Relaxed structures from a DFT study of a regular Si-O bond near the interface of amorphous HfO2 on amorphous SiO2

They can include metastable forms and reference structures, such as a clean host or a free molecule. Learned potentials proposed many of the starting structures, and made any amorphous part.

A reaction's end (FHHf40O150Si35), relaxed in r2SCAN:
227
Lattice="11 0 0 0 11 0 0 0 24.3671" pbc="T T T"
Hf 7.972 7.42 0.095
Si 7.957 2.398 0.234
O 6.98 3.706 0.172
Hf 3.291 10.775 0.236
O 0.806 8.673 0.518
O 1.117 3.305 0.581
Hf 4.301 7.583 0.903
O 6.999 1.263 0.955
O 9.282 2.833 1.099
Hf 10.546 4.68 1.126
O 6.196 8.14 1.173
O 1.533 0.278 1.262
O 9.01 8.731 1.349
Hf 10.775 10.307 1.254
O 8.668 5.887 1.462
Hf 7.262 10.134 1.466
O 3.458 9.312 1.833
O 9.051 0.168 1.944
O 3.942 0.893 1.879
Hf 2.182 2.118 2.072
O 0.612 5.905 2.274
O 4.158 3.379 2.506
O 3.411 6.735 2.502
Hf 5.628 1.966 2.706
O 0.161 9.115 2.949
O 5.816 10.803 2.911
O 0.188 1.557 2.99
O 7.361 3.009 2.992
Hf 9.24 1.903 3.11
O 9.788 4.165 3.215
Hf 7.851 4.982 3.177
Hf 1.594 7.631 3.232
O 7.537 9.153 3.269
O 1.608 3.559 3.414
Hf 9.307 8.269 3.392
Hf 3.696 10.469 3.502
O 5.922 5.49 3.603
Hf 3.932 5.06 3.669
O 2.524 1.022 3.928
O 8.175 0.584 4.344
Hf 0.355 5 4.331
O 8.297 6.661 4.305
O 10.878 7.108 4.414
O 2.712 8.794 4.449
O 5.332 1.691 4.634
O 2.15 6.009 4.613
Hf 6.654 10.095 4.83
Hf 1.087 1.993 4.99
O 9.956 2.339 5.183
O 4.665 10.181 5.213
O 3.853 3.885 5.332
O 9.239 9.076 5.292
O 7.594 4.422 5.427
O 6.118 8.173 5.411
O 4.448 6.291 5.576
O 0.252 0.17 5.683
Hf 6.504 6.22 5.667
O 1.232 3.882 5.824
O 10.134 5.298 6.029
Hf 9.169 0.343 6.081
Hf 4.09 8.368 6.124
Hf 9.786 7.302 6.23
Hf 4.417 2.19 6.342
O 2.395 1.629 6.617
Hf 9.027 3.62 6.564
Hf 2.718 5.149 6.598
O 7.266 10.641 6.681
O 7.995 6.784 7.054
O 0.427 8.031 7.136
O 8.341 1.824 7.162
Hf 0.796 10.075 7.223
O 2.749 9.718 7.332
O 3.096 7.023 7.439
O 4.856 0.547 7.536
O 5.887 2.872 7.587
O 9.768 10.287 7.757
O 3.386 3.668 7.942
O 5.049 8.714 7.883
O 10.969 3.025 8.002
O 1.218 5.48 8.038
O 5.779 5.753 8.084
Hf 6.737 0.957 8.229
Hf 1.789 2.22 8.498
O 8.757 4.235 8.48
O 0.841 0.44 8.697
Hf 1.626 7.387 8.803
Hf 7.737 6.022 8.948
Hf 3.993 10.318 8.94
Hf 5.08 3.985 9.23
Hf 10.766 4.597 9.232
O 9.742 6.483 9.23
Hf 4.859 7.345 9.34
O 3.274 1.225 9.508
O 0.373 8.906 9.607
O 6.068 10.414 9.585
O 8.4 1.079 9.658
O 3.141 8.479 9.656
Hf 10.056 10.764 9.745
O 6.893 7.579 9.828
O 3.733 5.777 9.929
O 5.93 2.168 10.039
O 6.837 4.601 10.192
O 1.33 3.476 10.282
O 0.997 6.222 10.485
Hf 7.927 2.877 10.583
O 9.005 9.243 10.684
O 9.801 3.643 10.89
Hf 10.345 7.634 10.888
O 3.943 3.596 10.961
Hf 7.003 9.354 11.023
O 10.802 0.829 11.186
O 5.075 8.293 11.296
O 3.888 10.558 11.286
Hf 4.148 1.639 11.395
Hf 2.496 4.98 11.396
Hf 0.223 2.56 11.924
O 8.935 6.537 11.885
Si 4.13 9.263 12.213
O 7.216 10.878 12.217
O 2.349 1.875 12.385
O 7.785 2.414 12.444
O 0.316 7.816 12.565
O 5.345 1.564 12.936
O 0.952 4.295 12.956
O 7.251 8.102 13.018
O 2.84 8.694 12.998
Si 6.91 1.196 13.102
O 3.27 5.644 13.062
Si 8.367 6.915 13.321
O 5.18 9.596 13.453
O 0.324 1.952 13.849
Si 1.846 1.446 13.906
O 1.902 10.865 14.046
O 5.18 7.01 14.075
Si 0.092 7.499 14.114
Si 5.997 8.355 14.061
O 7.667 5.742 14.177
O 9.672 4.123 14.332
O 9.472 7.56 14.338
Si 4.18 5.785 14.364
Si 2.243 9.35 14.377
Si 0.277 4.496 14.467
O 4.995 4.411 14.644
O 8.809 10.034 14.576
O 7.301 1.06 14.667
O 0.542 6.077 14.673
O 0.918 8.616 14.929
H 9.098 9.16 14.856
O 2.816 2.15 14.973
Si 8.42 4.709 15.194
F 6.611 8.618 15.474
O 3.363 9.313 15.53
Si 8.282 0.162 15.578
O 7.251 3.764 15.814
O 3.467 6.189 15.779
O 0.758 3.908 15.907
Si 5.638 3.827 16.02
O 9.539 0.971 16.178
O 5.031 2.362 16.366
O 9.152 5.439 16.433
Si 3.449 2.014 16.46
O 7.575 10.646 16.935
O 3.109 0.543 17.008
Si 3.542 9.994 16.983
O 5.146 4.814 17.234
Si 4.19 6.136 17.236
O 0.67 1.64 17.314
Si 1.103 3.2 17.318
O 5.095 10.049 17.279
O 2.724 3.132 17.41
Si 10.223 1.015 17.623
O 5.209 7.359 17.573
Si 8.966 5.842 17.974
O 2.687 9.099 18.011
Si 6.463 10.314 18.022
O 7.596 6.621 18.113
O 3.048 6.396 18.365
O 10.212 6.757 18.422
O 10.342 10.641 18.484
O 9.42 2.049 18.579
O 0.362 3.821 18.648
Si 6.382 7.45 18.693
O 8.854 4.558 18.935
O 6.845 8.982 18.859
Si 2.706 7.855 19.043
O 6.319 0.492 19.115
Si 9.908 3.406 19.302
O 1.269 7.717 19.704
Si 10.728 7.334 19.834
Si 9.974 10.288 20.033
O 5.92 6.875 20.142
O 3.755 8.294 20.206
O 9.934 8.69 20.212
O 8.539 10.866 20.436
Si 7.114 0.596 20.511
O 7.302 2.168 20.794
O 9.775 3.149 20.911
O 10.487 6.231 21.012
Si 4.775 7.455 21.141
O 0.047 10.964 21.053
Si 8.37 2.951 21.711
O 6.288 10.892 21.707
O 3.906 6.252 21.779
O 7.738 4.381 22.113
O 5.471 8.436 22.243
Si 0.45 0.316 22.573
O 0.966 1.864 22.619
Si 10.61 6.611 22.594
O 0.975 7.55 22.558
O 2.517 4.114 22.784
O 5.133 4.182 22.759
Si 3.811 5.112 22.936
Si 6.117 9.799 22.867
O 1.755 10.281 22.94
O 8.497 2.087 23.096
O 9.322 7.438 23.059
Si 6.603 4.636 23.248
Si 1.9 2.822 23.548
Si 1.606 8.665 23.505
O 10.733 5.384 23.659
O 6.637 6.169 23.678
O 7.452 9.451 23.744
O 10.411 10.933 23.722
O 3.192 8.572 23.829
O 5.17 10.447 24.022
O 3.027 1.851 24.191
O 3.835 5.874 24.351

A reaction's end (FHHf40O150Si35), relaxed in r2SCAN:
227
Lattice="11 0 0 0 11 0 0 0 24.3671" pbc="T T T"
O 7.02 3.687 0.079
Hf 8.016 7.369 0.147
Si 7.987 2.38 0.191
Hf 3.306 10.762 0.222
O 1.168 3.272 0.562
O 0.799 8.713 0.588
O 7.017 1.265 0.929
Hf 4.32 7.593 0.889
O 9.297 2.811 1.086
Hf 10.58 4.63 1.156
O 6.227 8.046 1.203
O 1.617 0.267 1.28
O 9.03 8.719 1.401
Hf 10.805 10.386 1.373
O 8.697 5.846 1.49
Hf 7.257 10.105 1.477
O 3.972 0.907 1.864
O 3.466 9.301 1.854
O 9.009 0.153 1.981
Hf 2.213 2.112 2.061
O 0.637 5.887 2.286
O 4.153 3.393 2.503
O 3.425 6.725 2.47
Hf 5.641 1.971 2.683
O 0.158 1.432 2.927
O 5.827 10.81 2.92
O 7.365 3.024 2.973
O 0.182 9.144 3.012
Hf 9.23 1.896 3.108
O 9.804 4.14 3.23
Hf 7.884 4.984 3.207
Hf 1.61 7.641 3.218
O 7.526 9.144 3.297
O 1.52 3.49 3.397
Hf 9.317 8.286 3.42
Hf 3.717 10.472 3.491
O 5.962 5.514 3.613
Hf 3.992 5.097 3.655
O 2.538 1.026 3.917
Hf 0.376 4.999 4.334
O 8.328 6.671 4.332
O 8.169 0.601 4.361
O 10.902 7.109 4.414
O 2.747 8.778 4.451
O 5.348 1.707 4.616
O 2.18 5.998 4.588
Hf 6.663 10.114 4.844
Hf 1.104 1.987 4.981
O 9.98 2.34 5.171
O 4.674 10.2 5.215
O 3.871 3.897 5.301
O 9.256 9.095 5.319
O 7.625 4.433 5.437
O 6.138 8.188 5.444
O 4.473 6.302 5.559
O 0.268 0.173 5.672
Hf 6.534 6.233 5.699
O 1.269 3.884 5.813
O 10.167 5.306 6.04
Hf 9.187 0.349 6.08
Hf 4.121 8.387 6.122
Hf 9.826 7.312 6.239
Hf 4.436 2.213 6.319
O 2.413 1.645 6.604
Hf 9.064 3.63 6.567
Hf 2.76 5.168 6.567
O 7.28 10.665 6.695
O 8.032 6.813 7.058
O 0.481 8.058 7.103
O 8.367 1.845 7.154
Hf 0.821 10.098 7.222
O 2.769 9.723 7.341
O 3.174 7.031 7.446
O 4.857 0.584 7.527
O 5.91 2.91 7.557
O 9.8 10.316 7.758
O 3.421 3.693 7.923
O 5.077 8.769 7.893
O 0.001 3.058 7.995
O 1.265 5.519 7.993
O 5.84 5.793 8.056
Hf 6.74 1.013 8.211
Hf 1.827 2.26 8.487
O 8.785 4.26 8.488
O 0.883 0.479 8.684
Hf 1.679 7.425 8.76
Hf 3.995 10.354 8.947
Hf 7.795 6.067 8.952
O 9.819 6.546 9.145
Hf 5.111 4.025 9.223
Hf 10.827 4.654 9.197
Hf 4.895 7.389 9.332
O 3.311 1.278 9.523
O 8.429 1.123 9.632
O 0.442 8.955 9.565
O 6.047 10.507 9.582
O 3.18 8.496 9.661
Hf 10.089 10.827 9.728
O 6.933 7.638 9.797
O 3.799 5.792 9.902
O 5.977 2.234 10.011
O 6.862 4.663 10.183
O 1.394 3.547 10.251
O 1.065 6.268 10.446
Hf 7.981 2.945 10.525
O 9.064 9.268 10.613
Hf 10.425 7.681 10.835
O 9.851 3.725 10.856
Hf 7.035 9.411 10.933
O 3.99 3.645 10.997
O 10.848 0.916 11.149
O 5.129 8.368 11.296
O 3.861 10.587 11.322
Hf 4.169 1.673 11.409
Hf 2.588 5.074 11.418
O 9.008 6.491 11.743
Hf 0.268 2.653 11.862
O 7.433 10.894 12.166
Si 4.212 9.324 12.273
O 2.385 1.934 12.411
O 7.892 2.462 12.388
O 0.389 7.836 12.532
O 7.527 8.28 12.817
O 5.481 1.568 12.854
O 1.007 4.381 12.935
Si 7.051 1.213 13.015
O 3.458 5.93 12.963
Si 8.44 6.897 13.174
O 3.018 8.738 13.21
H 7.97 8.999 13.329
O 5.316 9.784 13.398
O 1.618 10.8 13.736
Si 1.754 1.383 13.844
O 0.287 2.04 13.788
O 7.655 5.765 13.991
O 5.544 7.238 14.029
Si 0.102 7.52 14.082
O 9.484 7.576 14.21
Si 4.402 6.088 14.261
O 9.644 4.236 14.352
Si 0.263 4.544 14.423
Si 2.152 9.456 14.412
O 5.029 4.608 14.534
Si 5.972 8.75 14.454
O 7.491 1.005 14.56
O 0.552 6.11 14.683
O 0.888 8.619 14.941
O 2.728 1.796 15.04
O 7.423 9.398 14.952
Si 8.341 4.824 15.136
O 7.188 3.832 15.718
O 3.704 6.523 15.68
O 2.997 9.797 15.725
Si 7.712 10.861 15.661
O 0.702 3.868 15.82
F 5.216 8.905 15.809
Si 5.564 3.901 15.898
O 4.945 2.432 16.176
O 9.204 10.967 16.285
O 8.867 5.696 16.4
Si 3.424 1.984 16.486
O 6.64 0.047 16.844
O 0.364 1.43 16.878
Si 0.929 2.962 17.127
O 4.969 4.764 17.148
Si 4.367 6.278 17.153
O 2.532 3.041 17.329
Si 3.246 10.079 17.288
O 3.289 0.678 17.409
Si 10.056 0.659 17.476
O 5.709 7.12 17.455
Si 8.988 5.753 18.007
O 4.635 9.66 17.982
Si 6.095 10.29 18.149
O 2.209 9.208 18.174
O 9.186 1.774 18.287
O 3.289 6.714 18.271
O 0.205 3.448 18.499
O 10.39 6.415 18.453
O 8.744 4.287 18.623
O 7.038 9.05 18.582
O 10.444 10.553 18.588
O 7.911 6.656 18.738
Si 6.583 7.506 18.745
Si 9.718 3.099 19.065
Si 2.632 7.946 19.118
O 6.08 0.348 19.349
O 1.326 7.389 19.817
Si 10.758 7.129 19.859
O 5.852 7.167 20.142
O 9.991 8.535 20.15
Si 9.949 10.145 20.079
O 3.604 8.443 20.332
O 8.467 10.699 20.402
Si 7.066 0.471 20.603
O 9.674 2.928 20.687
O 7.248 2.05 20.805
O 10.453 6.121 21.1
Si 4.679 7.57 21.171
O 10.927 10.848 21.172
Si 8.358 2.858 21.64
O 3.893 6.268 21.722
O 6.315 10.865 21.892
O 7.768 4.316 22.001
O 5.386 8.439 22.362
Si 0.412 0.312 22.634
O 0.958 1.857 22.596
Si 10.617 6.58 22.649
O 0.977 7.524 22.627
O 5.17 4.213 22.679
O 2.554 4.106 22.772
Si 3.841 5.127 22.884
Si 6.131 9.735 22.998
O 1.721 10.28 22.974
O 8.555 2.061 23.056
O 9.364 7.45 23.112
Si 6.659 4.624 23.155
Si 1.932 2.799 23.509
O 6.747 6.151 23.587
Si 1.57 8.673 23.56
O 10.735 5.35 23.708
O 10.424 0.004 23.845
O 3.168 8.601 23.85
O 7.501 9.376 23.79
O 3.065 1.805 24.111
O 5.257 10.343 24.237
O 3.897 5.897 24.297

A reaction's end (FHHf40O150Si35), relaxed in HSE06:
227
Lattice="11 0 0 0 11 0 0 0 24.3671" pbc="T T T"
O 7.007 3.69 0.068
Si 7.973 2.387 0.19
Hf 8.025 7.356 0.157
Hf 3.304 10.778 0.226
O 1.173 3.262 0.549
O 0.786 8.726 0.515
O 7.015 1.272 0.937
Hf 4.319 7.612 0.897
O 9.287 2.821 1.077
Hf 10.586 4.631 1.163
O 6.232 8.026 1.212
O 1.598 0.272 1.253
Hf 10.797 10.357 1.303
O 9.028 8.724 1.399
O 8.711 5.841 1.505
Hf 7.261 10.103 1.483
O 3.961 0.911 1.869
O 3.444 9.303 1.863
O 9.03 0.157 1.952
Hf 2.195 2.107 2.07
O 0.648 5.883 2.294
O 4.174 3.403 2.519
O 3.44 6.722 2.474
Hf 5.642 1.976 2.696
O 0.176 1.472 2.936
O 5.827 10.812 2.922
O 7.373 3.023 2.982
O 0.2 9.128 2.959
Hf 9.242 1.893 3.097
O 9.819 4.134 3.228
Hf 7.9 4.976 3.237
Hf 1.632 7.64 3.228
O 7.542 9.158 3.297
O 1.546 3.499 3.404
Hf 9.337 8.301 3.419
Hf 3.717 10.476 3.496
O 5.981 5.517 3.642
Hf 4.007 5.098 3.675
O 2.531 1.021 3.916
O 8.19 0.598 4.349
Hf 0.393 5.004 4.326
O 8.348 6.688 4.335
O 10.921 7.122 4.408
O 2.751 8.784 4.455
O 5.337 1.706 4.624
O 2.195 6.002 4.594
Hf 6.67 10.117 4.845
Hf 1.111 1.994 4.988
O 9.99 2.337 5.177
O 4.682 10.188 5.207
O 3.886 3.91 5.325
O 9.285 9.102 5.312
O 7.657 4.448 5.439
O 6.149 8.194 5.45
O 4.484 6.312 5.574
O 0.282 0.184 5.691
Hf 6.548 6.247 5.701
O 1.275 3.892 5.814
O 10.184 5.313 6.02
Hf 9.197 0.364 6.079
Hf 4.121 8.389 6.128
Hf 9.834 7.312 6.223
Hf 4.446 2.22 6.34
O 2.425 1.664 6.614
Hf 9.095 3.637 6.58
Hf 2.758 5.173 6.584
O 7.3 10.678 6.683
O 8.056 6.803 7.066
O 0.467 8.062 7.124
O 8.374 1.857 7.153
Hf 0.822 10.102 7.239
O 2.771 9.724 7.34
O 4.886 0.581 7.527
O 3.171 7.032 7.459
O 5.913 2.905 7.585
O 9.806 10.343 7.766
O 3.427 3.706 7.936
O 5.078 8.77 7.885
O 0.015 3.073 8.014
O 1.262 5.529 8.016
O 5.844 5.787 8.074
Hf 6.763 1.003 8.225
Hf 1.834 2.268 8.499
O 8.813 4.274 8.488
O 0.893 0.484 8.695
Hf 1.674 7.432 8.782
Hf 4.024 10.352 8.936
Hf 7.802 6.058 8.962
Hf 5.122 4.027 9.235
Hf 10.838 4.656 9.238
O 9.813 6.526 9.226
Hf 4.901 7.384 9.318
O 3.332 1.29 9.497
O 8.434 1.138 9.64
O 0.43 8.96 9.582
O 6.091 10.472 9.579
O 3.187 8.502 9.653
Hf 10.097 10.833 9.737
O 6.93 7.631 9.784
O 3.816 5.798 9.935
O 5.975 2.227 10.035
O 6.882 4.644 10.185
O 1.396 3.564 10.285
O 1.082 6.28 10.476
Hf 7.986 2.929 10.568
O 9.07 9.293 10.652
O 9.848 3.726 10.892
Hf 10.413 7.691 10.879
O 3.994 3.653 11.005
Hf 7.055 9.373 10.974
O 10.828 0.945 11.144
O 5.121 8.352 11.269
O 3.889 10.596 11.254
Hf 4.186 1.68 11.38
Hf 2.611 5.089 11.45
O 8.936 6.635 11.808
Hf 0.28 2.652 11.904
Si 4.176 9.313 12.19
O 7.334 10.892 12.165
O 2.373 1.913 12.35
O 7.855 2.438 12.424
O 0.366 7.823 12.566
O 5.429 1.577 12.882
O 7.253 8.198 12.933
Si 6.99 1.2 13.031
O 1.029 4.375 13.003
O 3.498 5.911 13.022
O 2.919 8.707 12.999
Si 8.374 7.022 13.248
O 5.208 9.735 13.401
Si 1.844 1.441 13.842
O 0.327 1.944 13.787
O 1.955 10.868 13.966
O 7.697 5.815 14.071
Si 0.043 7.595 14.121
Si 6.184 8.674 14.117
O 9.435 7.75 14.223
O 9.666 4.188 14.332
Si 2.277 9.363 14.35
Si 4.35 6.05 14.38
O 5.391 7.313 14.402
Si 0.262 4.585 14.466
O 7.404 0.944 14.569
O 5.076 4.613 14.608
O 0.445 6.163 14.714
O 2.795 2.135 14.923
O 0.932 8.684 14.899
Si 8.385 4.798 15.137
O 7.081 9.398 15.246
O 3.342 9.321 15.561
O 7.233 3.809 15.73
Si 7.661 10.869 15.717
O 3.548 6.318 15.78
O 0.724 3.897 15.857
Si 5.62 3.892 15.958
O 9.21 0.008 16.201
O 4.97 2.434 16.25
Si 3.425 1.991 16.398
O 8.998 5.591 16.399
O 0.341 1.438 16.87
F 9.727 8.382 16.903
O 6.828 0.24 17.041
O 3.168 0.514 16.966
Si 3.368 9.931 17.049
Si 0.933 2.951 17.143
O 5.084 4.77 17.228
Si 4.312 6.204 17.212
Si 10.024 0.674 17.43
O 2.534 2.919 17.384
O 5.534 7.243 17.427
H 10.041 9.047 17.476
O 4.797 9.723 17.695
Si 8.988 5.715 17.998
O 2.363 9.113 18.014
Si 6.174 10.332 18.179
O 9.202 1.756 18.313
O 3.237 6.561 18.363
O 0.208 3.433 18.513
O 7.799 6.591 18.549
O 10.35 10.479 18.51
O 10.354 6.351 18.552
O 7.054 9.04 18.581
O 8.732 4.264 18.653
Si 6.534 7.511 18.666
Si 9.722 3.091 19.081
Si 2.643 7.906 19.07
O 5.978 0.246 19.475
O 1.279 7.53 19.773
Si 10.74 7.143 19.891
O 5.872 7.151 20.097
Si 9.91 10.147 20.064
O 3.64 8.435 20.247
O 9.936 8.539 20.155
O 8.44 10.71 20.396
Si 7.039 0.471 20.654
O 9.67 2.913 20.7
O 7.238 2.053 20.782
O 10.486 6.141 21.138
Si 4.702 7.574 21.12
O 10.927 10.875 21.102
Si 8.342 2.854 21.634
O 3.907 6.29 21.7
O 7.758 4.311 21.989
O 6.356 10.927 21.997
O 5.396 8.478 22.291
Si 0.431 0.321 22.576
O 0.987 1.861 22.562
O 1.022 7.521 22.605
O 5.169 4.237 22.669
Si 10.654 6.596 22.681
O 2.568 4.118 22.775
Si 3.845 5.154 22.869
O 1.733 10.286 22.913
Si 6.132 9.727 23.016
O 8.526 2.063 23.052
Si 6.659 4.629 23.144
O 9.404 7.461 23.15
Si 1.946 2.802 23.498
Si 1.593 8.694 23.514
O 6.77 6.154 23.568
O 10.77 5.367 23.73
O 10.438 0.006 23.778
O 3.178 8.636 23.848
O 7.495 9.347 23.801
O 3.074 1.802 24.094
O 3.902 5.937 24.272
O 5.256 10.299 24.267

A reaction's end (FHHf40O150Si35), relaxed in HSE06:
227
Lattice="11 0 0 0 11 0 0 0 24.3671" pbc="T T T"
O 7.01 3.678 0.079
Hf 8.009 7.368 0.143
Si 7.986 2.382 0.194
Hf 3.301 10.763 0.23
O 0.781 8.712 0.545
O 1.154 3.276 0.56
O 7.027 1.264 0.935
Hf 4.316 7.595 0.888
O 9.292 2.822 1.086
Hf 10.574 4.645 1.15
O 6.222 8.052 1.196
O 1.604 0.258 1.286
Hf 10.802 10.358 1.333
O 9.02 8.721 1.396
O 8.7 5.849 1.496
Hf 7.266 10.108 1.48
O 3.966 0.908 1.871
O 3.473 9.306 1.85
O 9.03 0.153 1.97
Hf 2.202 2.108 2.063
O 0.639 5.886 2.291
O 4.168 3.4 2.511
O 3.428 6.725 2.472
Hf 5.64 1.973 2.689
O 0.172 1.467 2.944
O 5.831 10.814 2.918
O 7.37 3.02 2.977
O 0.188 9.123 2.981
Hf 9.24 1.895 3.101
O 9.81 4.141 3.224
Hf 7.889 4.975 3.216
Hf 1.619 7.633 3.232
O 7.535 9.155 3.296
O 1.543 3.499 3.401
Hf 9.323 8.291 3.419
Hf 3.717 10.476 3.491
O 5.971 5.517 3.62
Hf 3.998 5.096 3.662
O 2.536 1.026 3.918
Hf 0.384 4.997 4.324
O 8.331 6.68 4.327
O 8.184 0.599 4.355
O 10.907 7.11 4.412
O 2.752 8.782 4.448
O 5.339 1.704 4.616
O 2.187 6 4.592
Hf 6.667 10.121 4.84
Hf 1.106 1.992 4.979
O 9.981 2.344 5.174
O 4.678 10.192 5.206
O 3.881 3.907 5.314
O 9.272 9.09 5.315
O 7.639 4.444 5.428
O 6.143 8.198 5.45
O 4.483 6.31 5.561
O 0.269 0.185 5.682
Hf 6.545 6.248 5.682
O 1.272 3.888 5.809
O 10.175 5.307 6.025
Hf 9.188 0.364 6.083
Hf 4.125 8.391 6.127
Hf 9.831 7.308 6.23
Hf 4.436 2.215 6.324
O 2.416 1.653 6.608
Hf 9.073 3.639 6.565
Hf 2.76 5.169 6.572
O 7.289 10.68 6.685
O 8.042 6.8 7.056
O 0.474 8.063 7.107
O 8.367 1.858 7.153
Hf 0.818 10.103 7.225
O 2.766 9.714 7.347
O 3.176 7.029 7.446
O 4.862 0.586 7.53
O 5.907 2.908 7.563
O 9.807 10.332 7.759
O 3.424 3.694 7.929
O 5.074 8.767 7.897
O 0.017 3.066 8.007
O 1.267 5.528 7.998
O 5.841 5.793 8.079
Hf 6.743 1.017 8.214
Hf 1.834 2.262 8.492
O 8.804 4.272 8.482
O 0.888 0.48 8.687
Hf 1.682 7.432 8.757
Hf 4.002 10.351 8.945
Hf 7.798 6.062 8.953
Hf 5.119 4.024 9.228
Hf 10.836 4.658 9.21
O 9.819 6.541 9.171
Hf 4.901 7.386 9.336
O 3.316 1.273 9.53
O 8.431 1.122 9.629
O 0.442 8.956 9.566
O 6.055 10.502 9.578
O 3.187 8.494 9.661
Hf 10.096 10.831 9.731
O 6.934 7.634 9.799
O 3.815 5.789 9.917
O 5.985 2.234 10.011
O 6.878 4.651 10.18
O 1.399 3.553 10.264
O 1.075 6.276 10.448
Hf 7.988 2.935 10.534
O 9.07 9.273 10.614
Hf 10.428 7.685 10.844
O 9.858 3.715 10.857
Hf 7.041 9.406 10.933
O 3.992 3.639 10.997
O 10.845 0.923 11.149
O 5.135 8.373 11.296
O 3.875 10.586 11.322
Hf 4.171 1.67 11.412
Hf 2.599 5.076 11.421
O 9.016 6.501 11.762
Hf 0.277 2.652 11.872
O 7.43 10.886 12.167
Si 4.218 9.325 12.273
O 2.387 1.929 12.419
O 7.896 2.448 12.391
O 0.388 7.836 12.54
O 7.529 8.278 12.831
O 5.487 1.562 12.851
O 1.006 4.379 12.945
Si 7.053 1.204 13.015
O 3.473 5.914 12.974
Si 8.448 6.902 13.189
O 3.015 8.749 13.201
H 7.963 8.995 13.349
O 5.317 9.773 13.403
O 0.296 2.044 13.797
O 1.624 10.807 13.758
Si 1.76 1.389 13.855
O 7.672 5.764 14.001
O 5.55 7.23 14.034
Si 0.104 7.523 14.088
O 9.489 7.586 14.221
Si 4.415 6.076 14.268
O 9.651 4.229 14.375
Si 0.266 4.544 14.433
Si 2.159 9.456 14.412
O 5.043 4.6 14.545
Si 5.981 8.741 14.452
O 7.491 0.998 14.558
O 0.546 6.111 14.684
O 0.898 8.617 14.941
O 7.431 9.398 14.947
O 2.735 1.81 15.044
Si 8.347 4.823 15.148
O 7.194 3.833 15.729
O 3.717 6.506 15.685
O 3.012 9.781 15.722
Si 7.722 10.857 15.657
O 0.717 3.878 15.829
F 5.239 8.893 15.812
Si 5.572 3.894 15.91
O 4.944 2.431 16.191
O 9.212 10.978 16.278
O 8.864 5.7 16.408
Si 3.422 1.985 16.494
O 6.66 0.033 16.846
O 0.363 1.446 16.877
Si 0.933 2.97 17.135
O 4.981 4.758 17.158
Si 4.366 6.263 17.16
O 2.534 3.037 17.342
Si 3.249 10.075 17.282
O 3.269 0.672 17.4
Si 10.059 0.671 17.47
O 5.692 7.117 17.481
Si 8.987 5.758 18.011
O 4.639 9.677 17.977
Si 6.103 10.288 18.148
O 2.223 9.192 18.166
O 9.194 1.782 18.285
O 3.276 6.69 18.266
O 0.208 3.451 18.505
O 10.383 6.427 18.456
O 8.753 4.292 18.624
O 7.026 9.043 18.599
O 10.45 10.563 18.576
O 7.906 6.654 18.738
Si 6.578 7.499 18.759
Si 9.721 3.103 19.067
Si 2.636 7.93 19.108
O 6.098 0.355 19.338
O 1.327 7.386 19.808
Si 10.76 7.139 19.857
O 10.007 8.55 20.143
Si 9.963 10.157 20.068
O 5.864 7.153 20.159
O 3.613 8.42 20.317
O 8.484 10.707 20.393
Si 7.077 0.462 20.596
O 9.664 2.931 20.686
O 7.245 2.038 20.819
O 10.447 6.137 21.098
Si 4.68 7.557 21.172
O 10.946 10.862 21.152
Si 8.352 2.855 21.643
O 3.893 6.259 21.721
O 6.324 10.834 21.867
O 7.757 4.308 22.002
O 5.375 8.43 22.364
Si 0.43 0.319 22.614
O 0.976 1.86 22.587
Si 10.615 6.595 22.645
O 0.975 7.537 22.602
O 5.167 4.21 22.684
O 2.559 4.104 22.782
Si 3.842 5.125 22.887
Si 6.122 9.728 22.989
O 1.734 10.285 22.958
O 8.555 2.068 23.062
O 9.361 7.456 23.113
Si 6.654 4.615 23.157
Si 1.929 2.804 23.518
Si 1.572 8.68 23.533
O 6.752 6.138 23.594
O 10.741 5.373 23.709
O 10.437 0.008 23.816
O 7.485 9.373 23.792
O 3.159 8.604 23.856
O 3.048 1.812 24.141
O 5.242 10.358 24.206
O 3.899 5.902 24.293
